Relaxed point defects in Ir3Si5 (P21/c)

Each is one defect in a periodic cell, named by the atoms that it adds and removes. Nearby atoms may have rearranged, and its site needn't be the most stable one. Unless it was free, the lattice is the bulk crystal's, which may come from another functional.

One interstitial Mn atom (Ir48MnSi80, charge +3), loosely relaxed in r2SCAN:
129
Lattice="-5.1598 0 10.3474 -12.8536 0 0.0011 0 -14.2235 0" pbc="T T T"
Ir -1.543 -9.45 0.061
Ir -7.977 -9.424 0.06
Si -10.591 -0.926 0.081
Si -4.225 -0.866 0.066
Si -7.217 -4.902 0.734
Si -0.887 -4.898 0.713
Mn -9.4 -3.083 0.654
Si -2.065 -7.274 0.787
Si -8.489 -7.246 0.803
Si -13.004 -12.106 0.939
Si -6.578 -12.074 0.937
Ir -10.657 -12.858 1.134
Ir -4.246 -12.825 1.139
Ir -10.621 -8.447 1.068
Ir -4.196 -8.447 1.07
Si -1.442 -1.604 1.115
Si -7.824 -1.425 1.065
Ir -11.992 -2.446 1.393
Ir -5.612 -2.355 1.352
Si -9.638 -10.656 1.478
Si -3.213 -10.645 1.485
Si -11.655 -6.38 1.696
Si -5.168 -6.32 1.712
Si -12.894 -8.694 1.779
Si -6.465 -8.67 1.777
Si -3.894 -4.005 2.029
Si -12.244 -0.195 2.092
Si -5.801 -0.156 2.135
Si -10.536 -4.201 2.231
Ir -8.103 -13.587 2.35
Ir -1.685 -13.615 2.336
Ir -1.575 -3.579 2.517
Ir -13.862 -10.711 2.639
Ir -7.442 -10.698 2.642
Ir -8.049 -3.645 2.553
Ir -13.757 -6.5 2.824
Ir -7.315 -6.498 2.835
Si -9.606 -7.305 3.062
Si -3.192 -7.299 3.052
Si -11.577 -11.098 3.178
Si -5.148 -11.102 3.171
Si -8.997 -1.53 3.367
Si -2.572 -1.539 3.381
Si -10.271 -13.41 3.456
Si -3.831 -13.414 3.46
Si -5.833 -3.535 3.697
Ir -9.847 -9.486 3.795
Ir -3.416 -9.488 3.797
Si -12.301 -3.533 3.791
Ir -11.191 -5.722 4.039
Ir -4.757 -5.705 4.014
Si -13.992 -8.735 4.055
Si -7.559 -8.735 4.055
Ir -11.28 -1.329 4.088
Ir -4.852 -1.332 4.085
Si -2.425 -4.981 4.224
Si -8.807 -5.02 4.295
Si -13.399 -0.127 4.369
Si -6.974 -0.149 4.389
Si -14.627 -11.967 4.462
Si -8.188 -11.979 4.467
Si -11.23 -8.023 5.097
Si -4.789 -8.013 5.087
Ir -7.517 -2.352 5.095
Ir -13.931 -2.321 5.101
Ir -10.543 -11.885 5.23
Ir -4.124 -11.893 5.229
Si -13.242 -6.232 5.265
Si -6.771 -6.239 5.285
Si -11.055 -14.067 5.942
Si -9.855 -2.234 5.868
Si -3.436 -2.226 5.867
Si -4.638 -14.077 5.951
Si -15.601 -9.24 6.118
Si -9.169 -9.242 6.114
Ir -13.192 -12.87 6.22
Ir -6.767 -12.896 6.239
Ir -13.271 -8.491 6.335
Ir -6.828 -8.511 6.326
Si -10.453 -5.514 6.312
Si -4.041 -5.497 6.291
Ir -14.609 -4.739 6.538
Ir -8.164 -4.758 6.577
Si -12.213 -10.674 6.66
Si -5.788 -10.695 6.658
Si -14.199 -0.757 6.842
Si -15.467 -12.656 6.938
Si -9.034 -12.657 6.944
Si -7.756 -0.805 6.868
Si -12.883 -3.073 7.16
Si -6.477 -3.102 7.18
Si -8.415 -6.954 7.305
Si -14.836 -6.917 7.303
Ir -10.718 -7.717 7.534
Ir -4.269 -7.716 7.535
Ir -10.588 -3.528 7.686
Ir -4.18 -3.516 7.691
Ir -16.442 -10.63 7.816
Ir -10.016 -10.623 7.814
Ir -16.342 -0.62 7.991
Ir -9.892 -0.615 7.978
Si -12.169 -14.005 8.177
Si -5.774 -14.041 8.217
Si -14.151 -10.227 8.34
Si -7.719 -10.237 8.339
Si -6.426 -7.92 8.643
Si -5.164 -5.556 8.555
Si -11.579 -5.549 8.562
Si -12.867 -7.886 8.653
Si -14.862 -3.509 8.734
Si -8.394 -3.581 8.865
Ir -12.405 -11.83 8.969
Ir -5.986 -11.85 8.97
Ir -13.699 -1.362 9.075
Si -16.562 -12.62 9.208
Si -10.127 -12.604 9.213
Ir -7.342 -1.404 9.193
Ir -7.431 -5.785 9.283
Ir -13.87 -5.709 9.321
Si -11.404 -2.117 9.371
Si -5.001 -2.111 9.398
Si -17.208 -9.376 9.638
Si -10.782 -9.361 9.642
Si -15.997 -6.968 9.571
Si -9.558 -6.968 9.567
Si -13.787 -13.307 10.227
Si -7.366 -13.323 10.246
Ir -16.548 -4.78 10.302
Ir -10.076 -4.769 10.29

One interstitial Mn atom (Ir48MnSi80, charge -1, atomic moments summing to 2 μB), loosely relaxed in r2SCAN:
129
Lattice="-5.1598 0 10.3474 -12.8536 0 0.0011 0 -14.2235 0" pbc="T T T"
Mn -6.433 -0.003 0.001
Ir -7.948 -9.447 0.073
Ir -1.528 -9.438 0.062
Si -10.617 -0.905 0.101
Si -4.203 -0.908 0.119
Si -7.257 -4.871 0.705
Si -0.822 -4.871 0.701
Si -8.47 -7.262 0.792
Si -2.045 -7.252 0.786
Si -13.02 -12.106 0.942
Si -6.572 -12.022 0.916
Ir -10.678 -12.825 1.148
Ir -10.606 -8.444 1.072
Ir -4.179 -8.43 1.068
Si -7.897 -1.619 1.113
Si -1.447 -1.608 1.125
Ir -4.205 -12.758 1.187
Ir -12.021 -2.373 1.375
Ir -5.554 -2.404 1.429
Si -9.621 -10.652 1.494
Si -3.189 -10.619 1.496
Si -11.596 -6.313 1.708
Si -5.173 -6.301 1.705
Si -12.877 -8.667 1.779
Si -6.447 -8.658 1.789
Si -10.302 -3.998 2.008
Si -3.861 -4.002 1.992
Si -12.247 -0.179 2.116
Si -5.793 -0.165 2.21
Ir -8.135 -13.605 2.421
Ir -1.681 -13.609 2.352
Ir -8.006 -3.595 2.529
Ir -1.573 -3.596 2.522
Ir -13.851 -10.699 2.645
Ir -7.427 -10.693 2.655
Ir -13.744 -6.496 2.819
Ir -7.316 -6.495 2.825
Si -9.608 -7.286 3.051
Si -3.183 -7.283 3.05
Si -11.556 -11.109 3.161
Si -5.13 -11.117 3.161
Si -8.975 -1.554 3.387
Si -2.553 -1.562 3.393
Si -10.27 -13.416 3.467
Si -3.825 -13.417 3.477
Si -12.229 -3.532 3.684
Si -5.8 -3.535 3.686
Ir -9.84 -9.477 3.794
Ir -3.409 -9.474 3.799
Si -13.982 -8.721 4.047
Ir -11.187 -5.716 4.021
Ir -4.758 -5.717 4.025
Si -7.556 -8.721 4.052
Ir -11.25 -1.331 4.096
Ir -4.814 -1.337 4.129
Si -8.846 -4.982 4.235
Si -2.421 -4.983 4.229
Si -13.389 -0.155 4.377
Si -6.967 -0.155 4.407
Si -14.618 -11.979 4.459
Si -8.189 -11.996 4.463
Si -11.221 -8.006 5.082
Si -4.792 -8.005 5.086
Ir -13.903 -2.344 5.108
Ir -7.477 -2.344 5.113
Ir -10.54 -11.881 5.234
Ir -4.114 -11.881 5.238
Si -13.225 -6.22 5.26
Si -6.796 -6.22 5.264
Si -11.05 -14.071 5.94
Si -9.828 -2.231 5.882
Si -3.399 -2.246 5.887
Si -4.628 -14.071 5.97
Si -15.596 -9.243 6.117
Si -9.17 -9.244 6.112
Ir -13.203 -12.888 6.217
Ir -6.767 -12.894 6.25
Ir -13.259 -8.509 6.321
Ir -6.83 -8.51 6.325
Si -10.461 -5.504 6.294
Si -4.035 -5.504 6.299
Ir -14.607 -4.751 6.547
Ir -8.177 -4.748 6.552
Si -12.216 -10.69 6.661
Si -5.787 -10.693 6.663
Si -14.192 -0.807 6.868
Si -7.747 -0.809 6.879
Si -15.464 -12.663 6.953
Si -9.042 -12.671 6.959
Si -12.888 -3.106 7.187
Si -6.46 -3.116 7.185
Si -14.834 -6.942 7.296
Si -8.409 -6.94 7.295
Ir -10.701 -7.73 7.521
Ir -4.273 -7.729 7.527
Ir -10.589 -3.532 7.691
Ir -4.165 -3.526 7.701
Ir -16.443 -10.629 7.824
Ir -10.009 -10.63 7.817
Ir -9.881 -0.619 7.927
Ir -16.336 -0.616 7.995
Si -12.224 -14.06 8.136
Si -5.77 -14.046 8.23
Si -7.715 -10.229 8.34
Si -14.155 -10.223 8.354
Si -12.843 -7.925 8.641
Si -6.42 -7.913 8.638
Si -11.57 -5.567 8.557
Si -5.14 -5.558 8.567
Si -14.828 -3.608 8.85
Ir -12.462 -11.822 8.918
Si -8.395 -3.574 8.853
Ir -5.995 -11.852 8.972
Si -16.57 -12.617 9.221
Si -10.122 -12.608 9.232
Ir -13.812 -1.469 9.157
Ir -7.339 -1.4 9.198
Ir -13.838 -5.796 9.278
Ir -7.411 -5.781 9.274
Si -11.444 -2.206 9.431
Si -4.996 -2.119 9.405
Si -17.195 -9.354 9.645
Si -10.76 -9.354 9.641
Si -15.972 -6.974 9.56
Si -9.547 -6.964 9.554
Si -13.815 -13.316 10.226
Si -7.398 -13.322 10.246
Ir -16.489 -4.788 10.284
Ir -10.069 -4.778 10.273

One interstitial Mn atom (Ir48MnSi80, atomic moments summing to 1 μB), loosely relaxed in r2SCAN:
129
Lattice="-5.1598 0 10.3474 -12.8536 0 0.0011 0 -14.2235 0" pbc="T T T"
Mn -6.43 -0.001 0
Ir -7.944 -9.453 0.071
Ir -1.53 -9.441 0.061
Si -10.624 -0.902 0.1
Si -4.185 -0.91 0.14
Si -7.262 -4.886 0.71
Si -0.821 -4.873 0.703
Si -8.472 -7.267 0.79
Si -2.043 -7.254 0.787
Si -13.021 -12.101 0.939
Si -6.568 -12.004 0.907
Ir -10.676 -12.824 1.147
Ir -10.607 -8.445 1.069
Ir -4.178 -8.429 1.068
Si -7.895 -1.634 1.12
Si -1.443 -1.612 1.128
Ir -4.222 -12.77 1.172
Ir -12.016 -2.372 1.38
Ir -5.556 -2.387 1.424
Si -9.626 -10.647 1.491
Si -3.193 -10.621 1.497
Si -11.598 -6.313 1.707
Si -5.173 -6.301 1.705
Si -12.878 -8.668 1.778
Si -6.445 -8.659 1.788
Si -10.3 -4.002 2.007
Si -3.865 -4.007 1.998
Si -12.248 -0.176 2.116
Si -5.781 -0.167 2.218
Ir -1.687 -13.61 2.35
Ir -8.109 -13.621 2.369
Ir -8.002 -3.598 2.533
Ir -1.574 -3.596 2.524
Ir -13.854 -10.702 2.644
Ir -7.429 -10.699 2.651
Ir -13.744 -6.497 2.82
Ir -7.316 -6.497 2.822
Si -9.609 -7.287 3.05
Si -3.182 -7.284 3.051
Si -11.558 -11.106 3.159
Si -5.136 -11.106 3.174
Si -8.975 -1.563 3.389
Si -2.553 -1.563 3.396
Si -10.254 -13.419 3.455
Si -3.825 -13.414 3.479
Si -12.229 -3.534 3.684
Si -5.803 -3.534 3.693
Ir -9.84 -9.479 3.794
Ir -3.411 -9.475 3.798
Si -13.982 -8.722 4.047
Ir -11.186 -5.717 4.022
Ir -4.757 -5.713 4.023
Si -7.557 -8.721 4.05
Ir -11.244 -1.33 4.097
Ir -4.815 -1.337 4.134
Si -8.847 -4.988 4.236
Si -2.419 -4.985 4.231
Si -13.389 -0.153 4.372
Si -6.966 -0.156 4.406
Si -14.622 -11.974 4.46
Si -8.182 -11.989 4.462
Si -11.222 -8.007 5.082
Si -4.793 -8.004 5.085
Ir -13.898 -2.342 5.107
Ir -7.484 -2.338 5.121
Ir -10.533 -11.888 5.225
Ir -4.119 -11.883 5.239
Si -13.224 -6.221 5.261
Si -6.795 -6.219 5.264
Si -11.05 -14.069 5.941
Si -3.395 -2.252 5.887
Si -9.834 -2.237 5.884
Si -4.628 -14.073 5.974
Si -15.598 -9.241 6.115
Si -9.17 -9.237 6.111
Ir -13.201 -12.888 6.212
Ir -6.773 -12.896 6.249
Ir -13.259 -8.513 6.323
Ir -6.831 -8.509 6.324
Si -10.46 -5.504 6.296
Si -4.035 -5.503 6.299
Ir -14.606 -4.75 6.548
Ir -8.177 -4.746 6.552
Si -12.213 -10.692 6.653
Si -5.788 -10.692 6.663
Si -14.192 -0.811 6.867
Si -7.764 -0.806 6.891
Si -15.464 -12.662 6.951
Si -9.042 -12.662 6.957
Si -12.88 -3.118 7.173
Si -6.459 -3.119 7.188
Si -14.834 -6.941 7.296
Si -8.408 -6.938 7.296
Ir -10.701 -7.728 7.523
Ir -4.273 -7.728 7.526
Ir -10.588 -3.526 7.695
Ir -4.163 -3.524 7.702
Ir -16.442 -10.63 7.823
Ir -10.015 -10.627 7.813
Ir -16.33 -0.616 7.997
Ir -9.908 -0.604 7.978
Si -12.236 -14.058 8.129
Si -5.768 -14.049 8.231
Si -14.151 -10.219 8.348
Si -7.717 -10.223 8.339
Si -12.844 -7.924 8.641
Si -6.419 -7.913 8.639
Si -11.572 -5.567 8.559
Si -5.139 -5.557 8.568
Si -14.824 -3.604 8.85
Ir -12.46 -11.839 8.922
Si -8.39 -3.578 8.855
Ir -6.001 -11.854 8.967
Si -16.574 -12.614 9.218
Si -10.122 -12.592 9.226
Ir -13.794 -1.455 9.174
Ir -7.34 -1.401 9.199
Ir -13.838 -5.796 9.278
Ir -7.41 -5.781 9.276
Si -11.448 -2.222 9.439
Si -4.995 -2.124 9.408
Si -17.196 -9.353 9.643
Si -10.755 -9.339 9.637
Si -15.973 -6.971 9.559
Si -9.545 -6.959 9.557
Si -13.831 -13.315 10.207
Si -7.392 -13.323 10.246
Ir -16.487 -4.784 10.285
Ir -10.073 -4.772 10.275

One interstitial Mn atom (Ir48MnSi80, charge +2, atomic moments summing to 4.6 μB), relaxed in r2SCAN:
129
Lattice="-5.1598 0 10.3474 -12.8536 0 0.0011 0 -14.2235 0" pbc="T T T"
Ir -1.541 -9.451 0.061
Ir -7.975 -9.435 0.061
Si -4.209 -0.882 0.083
Si -10.677 -0.84 0.063
Mn -9.379 -3.209 0.479
Si -7.218 -4.894 0.741
Si -0.872 -4.891 0.703
Si -8.49 -7.25 0.787
Si -2.064 -7.27 0.779
Si -13.018 -12.092 0.941
Si -6.575 -12.075 0.943
Ir -10.676 -12.824 1.146
Ir -4.242 -12.822 1.146
Ir -10.618 -8.44 1.068
Ir -4.195 -8.447 1.066
Si -1.435 -1.608 1.12
Si -7.776 -1.459 1.158
Ir -11.99 -2.383 1.388
Ir -5.59 -2.356 1.378
Si -9.637 -10.641 1.487
Si -3.209 -10.644 1.484
Si -11.647 -6.355 1.693
Si -5.173 -6.32 1.704
Si -12.892 -8.686 1.775
Si -6.466 -8.667 1.773
Si -3.883 -4 2.009
Si -12.247 -0.175 2.127
Si -5.79 -0.147 2.144
Ir -1.685 -13.609 2.346
Si -10.469 -4.131 2.31
Ir -8.109 -13.584 2.357
Ir -1.579 -3.585 2.519
Ir -13.864 -10.707 2.646
Ir -7.439 -10.697 2.645
Ir -8.019 -3.593 2.58
Ir -13.764 -6.503 2.813
Ir -7.33 -6.49 2.818
Si -3.199 -7.301 3.043
Si -9.617 -7.3 3.053
Si -11.575 -11.097 3.179
Si -5.147 -11.095 3.177
Si -8.979 -1.527 3.418
Si -2.565 -1.541 3.378
Si -10.268 -13.405 3.465
Si -3.825 -13.403 3.469
Si -5.809 -3.524 3.702
Ir -9.847 -9.483 3.799
Ir -3.42 -9.485 3.794
Si -12.308 -3.521 3.752
Si -13.995 -8.732 4.05
Si -7.562 -8.725 4.049
Ir -11.206 -5.727 4.037
Ir -4.776 -5.718 4.008
Ir -11.257 -1.326 4.106
Ir -4.835 -1.32 4.096
Si -2.447 -5.005 4.189
Si -8.827 -5.019 4.268
Si -13.393 -0.129 4.381
Si -6.962 -0.132 4.395
Si -14.617 -11.97 4.473
Si -8.19 -11.967 4.476
Si -11.231 -8.025 5.094
Si -4.803 -8.016 5.078
Ir -13.921 -2.319 5.104
Ir -7.481 -2.327 5.117
Ir -10.545 -11.883 5.237
Ir -4.117 -11.882 5.238
Si -13.248 -6.255 5.242
Si -6.792 -6.227 5.275
Si -9.827 -2.233 5.886
Si -3.426 -2.223 5.856
Si -11.052 -14.07 5.961
Si -4.634 -14.067 5.957
Si -15.606 -9.242 6.113
Si -9.172 -9.242 6.117
Ir -13.19 -12.886 6.242
Ir -6.765 -12.886 6.247
Ir -13.273 -8.507 6.329
Ir -6.838 -8.507 6.322
Si -10.466 -5.516 6.309
Si -4.06 -5.518 6.279
Ir -14.622 -4.758 6.487
Ir -8.187 -4.747 6.556
Si -12.216 -10.684 6.665
Si -5.791 -10.685 6.662
Si -15.465 -12.655 6.948
Si -14.185 -0.779 6.87
Si -7.753 -0.792 6.884
Si -9.036 -12.658 6.951
Si -12.848 -3.118 7.105
Si -6.49 -3.103 7.186
Si -14.845 -6.935 7.296
Si -8.419 -6.945 7.299
Ir -10.716 -7.724 7.529
Ir -4.28 -7.722 7.523
Ir -10.591 -3.524 7.695
Ir -4.196 -3.524 7.659
Ir -16.446 -10.626 7.819
Ir -10.02 -10.627 7.818
Ir -16.337 -0.618 7.99
Ir -9.898 -0.616 7.995
Si -12.182 -14.03 8.216
Si -5.771 -14.043 8.221
Si -14.153 -10.227 8.344
Si -7.727 -10.236 8.346
Si -12.862 -7.9 8.645
Si -6.43 -7.923 8.638
Si -11.571 -5.554 8.575
Si -5.168 -5.563 8.553
Si -14.862 -3.585 8.565
Si -8.393 -3.583 8.867
Ir -5.994 -11.852 8.969
Ir -12.414 -11.843 8.975
Si -16.57 -12.598 9.216
Si -10.131 -12.606 9.221
Ir -13.756 -1.379 9.165
Ir -7.334 -1.407 9.197
Ir -7.433 -5.79 9.273
Ir -13.852 -5.748 9.283
Si -11.412 -2.124 9.396
Si -5.003 -2.147 9.404
Si -17.204 -9.356 9.641
Si -10.782 -9.358 9.641
Si -15.986 -6.964 9.558
Si -9.559 -6.971 9.559
Si -13.8 -13.301 10.252
Si -7.368 -13.329 10.255
Ir -16.56 -4.797 10.291
Ir -10.066 -4.772 10.288

One interstitial Mn atom (Ir96MnSi160, charge +1), relaxed in r2SCAN:
257
Lattice="-11.5866 0 10.348 14.1206 0 10.3457 1.267 14.2235 10.3469" pbc="T T T"
Ir -1.694 0.614 2.347
Si 1.293 3.128 3.163
Si 2.591 0.807 3.457
Si -1.77 2.242 4.453
Ir 2.319 2.341 5.226
Si 1.813 0.156 5.936
Si -4.624 0.147 5.962
Si 3.687 4.991 6.109
Ir -0.342 1.333 6.215
Ir 6.091 1.327 6.243
Ir -0.402 5.709 6.325
Si 0.646 3.532 6.652
Si -2.608 1.56 6.944
Si 3.824 1.566 6.942
Ir 2.158 6.497 7.527
Ir -3.58 3.592 7.82
Ir 2.842 3.596 7.81
Si 0.629 0.159 8.113
Si -5.763 0.174 8.225
Si 7.091 0.174 8.223
Si -1.283 3.998 8.343
Si 5.143 3.996 8.336
Si 0.014 6.302 8.643
Si 1.293 8.666 8.572
Ir 0.407 2.353 8.943
Ir -5.995 2.367 8.968
Ir 6.858 2.367 8.967
Si -3.715 1.614 9.217
Si 2.749 1.639 9.208
Si 9.143 1.612 9.22
Ir -0.978 8.433 9.28
Si 1.432 12.096 9.408
Si -4.338 4.873 9.641
Si 2.105 4.889 9.635
Si 8.515 4.872 9.639
Si -3.117 7.257 9.56
Si 3.314 7.263 9.56
Si -0.994 0.924 10.217
Si 5.477 0.896 10.245
Mn 1.266 0.001 10.348
Si -7.372 0.893 10.256
Si 11.906 0.893 10.253
Ir 2.798 9.45 10.287
Ir -6.69 4.776 10.408
Ir -0.245 4.761 10.415
Ir 6.161 4.772 10.407
Si -0.774 6.958 11.135
Si 5.653 6.965 11.134
Si 0.445 9.349 11.052
Si -5.325 2.129 11.289
Si 7.528 2.129 11.286
Si 1.117 2.227 11.273
Ir -2.911 5.779 11.416
Ir 3.517 5.785 11.417
Ir 9.938 5.782 11.415
Ir -9.41 1.404 11.496
Ir -2.986 1.403 11.5
Ir 3.437 1.416 11.499
Ir 9.866 1.4 11.496
Si -0.184 12.61 11.473
Ir 2.102 11.858 11.727
Si -8.362 3.585 11.832
Si -1.936 3.58 11.844
Si 4.493 3.585 11.841
Si 10.917 3.58 11.831
Si -5.184 5.556 12.123
Si 1.249 5.564 12.135
Si 7.668 5.555 12.122
Si -3.902 7.915 12.055
Si 2.526 7.919 12.055
Si 8.95 7.916 12.053
Si 3.824 10.234 12.349
Si -2.604 10.231 12.351
Si 1.87 14.051 12.464
Ir -6.848 0.617 12.699
Ir -0.415 0.599 12.708
Ir 5.999 0.613 12.693
Ir -0.31 10.63 12.873
Ir 6.118 10.633 12.875
Ir -6.162 3.524 12.994
Ir 0.261 3.527 13.009
Ir 6.689 3.521 12.994
Ir 13.116 3.523 12.987
Ir -6.049 7.727 13.167
Ir 0.377 7.726 13.166
Ir 6.805 7.726 13.167
Si -8.344 6.941 13.396
Si -1.918 6.938 13.397
Si 4.512 6.939 13.397
Si 10.935 6.936 13.396
Si -3.868 3.124 13.521
Si 2.549 3.128 13.54
Si 8.986 3.124 13.514
Si -1.293 12.665 13.736
Si 5.141 12.669 13.738
Si -2.563 0.804 13.808
Si 3.876 0.811 13.83
Si 10.281 0.805 13.81
Si -4.537 10.691 14.034
Si 1.89 10.69 14.029
Si 8.315 10.693 14.035
Ir -2.147 4.747 14.146
Ir 4.281 4.745 14.141
Ir 10.708 4.745 14.143
Ir -8.572 4.75 14.142
Si -6.285 5.503 14.393
Si 0.136 5.51 14.4
Si 6.569 5.502 14.394
Si 12.995 5.499 14.393
Ir -3.49 8.512 14.371
Ir 2.935 8.511 14.37
Ir 9.362 8.512 14.371
Ir 2.87 12.892 14.447
Ir -3.56 12.895 14.452
Si -7.577 9.237 14.581
Si -1.151 9.239 14.579
Si 5.277 9.237 14.577
Si 0.726 14.072 14.717
Si 7.158 14.077 14.732
Si -6.914 2.239 14.81
Si -0.492 2.239 14.819
Si 5.943 2.245 14.819
Si -9.951 6.221 15.431
Si -3.525 6.22 15.431
Si 2.902 6.218 15.43
Si 9.329 6.219 15.43
Ir -6.203 11.886 15.462
Ir 0.214 11.884 15.453
Ir 6.64 11.891 15.462
Ir -2.84 2.332 15.579
Ir 3.586 2.339 15.588
Ir 10.004 2.337 15.579
Si -5.528 8.005 15.611
Si 0.899 8.005 15.611
Si 7.326 8.003 15.609
Si 13.752 8.002 15.61
Si -2.142 11.978 16.222
Si 4.292 11.984 16.221
Si 10.715 11.984 16.231
Si -3.357 0.146 16.309
Si 3.074 0.151 16.323
Si -1.476 4.986 16.464
Si 4.952 4.984 16.462
Si 11.377 4.986 16.459
Ir 0.93 1.331 16.593
Ir 7.361 1.328 16.589
Si -9.194 8.724 16.648
Si -2.768 8.722 16.646
Si 3.664 8.714 16.64
Si 10.086 8.72 16.647
Ir -5.561 5.711 16.67
Ir 0.865 5.712 16.671
Ir 7.291 5.711 16.67
Ir -6.908 9.478 16.897
Ir -0.48 9.478 16.9
Ir 5.948 9.476 16.895
Ir 12.373 9.473 16.899
Si -4.514 3.53 17.006
Si 1.911 3.533 17.011
Si 8.338 3.532 17.007
Si -6.481 13.418 17.23
Si -0.075 13.412 17.211
Si 6.364 13.419 17.233
Si -1.34 1.555 17.302
Si 5.094 1.558 17.305
Si -5.185 11.099 17.527
Si 1.252 11.096 17.501
Si 7.669 11.1 17.52
Si -7.134 7.287 17.645
Si -0.711 7.284 17.643
Si 5.719 7.285 17.643
Si 12.144 7.282 17.645
Ir -3.004 6.497 17.874
Ir 3.424 6.497 17.874
Ir 9.85 6.496 17.874
Ir -2.888 10.702 18.047
Ir 3.54 10.696 18.031
Ir 9.963 10.7 18.047
Ir -9.315 10.7 18.054
Ir -2.318 3.59 18.166
Ir 4.11 3.593 18.168
Ir -2.198 13.61 18.348
Ir 4.216 13.624 18.334
Ir 10.649 13.606 18.342
Si 1.931 0.172 18.576
Si -0.023 3.989 18.692
Si 6.405 3.993 18.69
Si -3.867 8.668 18.919
Si 2.552 8.659 18.905
Si 8.985 8.667 18.918
Si -5.149 6.308 18.988
Si 1.275 6.304 18.986
Si 7.703 6.308 18.986
Si -7.116 10.643 19.21
Si -0.693 10.638 19.2
Si 5.737 10.643 19.196
Si 12.163 10.638 19.209
Ir 1.699 2.365 19.314
Ir -6.066 12.823 19.545
Ir 0.364 12.807 19.542
Ir 6.787 12.82 19.541
Ir 13.211 12.819 19.545
Si 3.985 1.613 19.568
Ir -6.137 8.441 19.626
Ir 0.284 8.438 19.624
Ir 6.712 8.444 19.624
Si 2.685 11.996 19.769
Si -3.727 12.094 19.754
Si 9.126 12.094 19.752
Si -1.852 7.258 19.907
Si 4.575 7.266 19.906
Si 3.356 4.874 19.988
Ir 10.491 9.447 20.633
Ir -2.361 9.451 20.633
Ir 4.045 9.462 20.625
Ir 1.002 4.773 20.754
Si -8.105 13.33 20.788
Si -1.675 13.327 20.796
Si 4.797 13.299 20.825
Si 11.173 13.33 20.785
Si 1.695 9.334 21.406
Si 8.139 9.35 21.4
Si -4.714 9.351 21.401
Si 0.486 6.96 21.481
Si 6.918 6.966 21.48
Si 2.369 2.127 21.633
Ir 4.778 5.79 21.761
Si -5.343 12.611 21.82
Si 1.052 12.584 21.832
Si 7.516 12.609 21.824
Ir -3.058 11.856 22.074
Ir 3.395 11.871 22.098
Ir 9.796 11.856 22.073
Si 3.787 7.921 22.398
Si 2.508 5.557 22.469
Si -1.342 10.227 22.705
Si 5.084 10.226 22.698
Si -3.29 14.049 22.817
Si 9.563 14.049 22.816
Si 3.172 14.064 22.928
Ir 0.959 10.628 23.23
Ir 7.381 10.631 23.221
Ir 1.643 7.726 23.513
Si -0.022 12.658 24.098
Si 6.408 12.663 24.097
Si 3.155 10.691 24.389
Ir 4.203 8.514 24.716
Ir -2.29 12.896 24.797
Ir 4.143 12.889 24.826
Si 0.114 9.232 24.931
Si 1.988 14.067 25.106
Si 8.424 14.076 25.079
Ir 1.482 11.882 25.815
Si 5.571 11.981 26.588
Si 1.21 13.416 27.584
Si 2.508 11.095 27.878
Ir 5.494 13.609 28.694
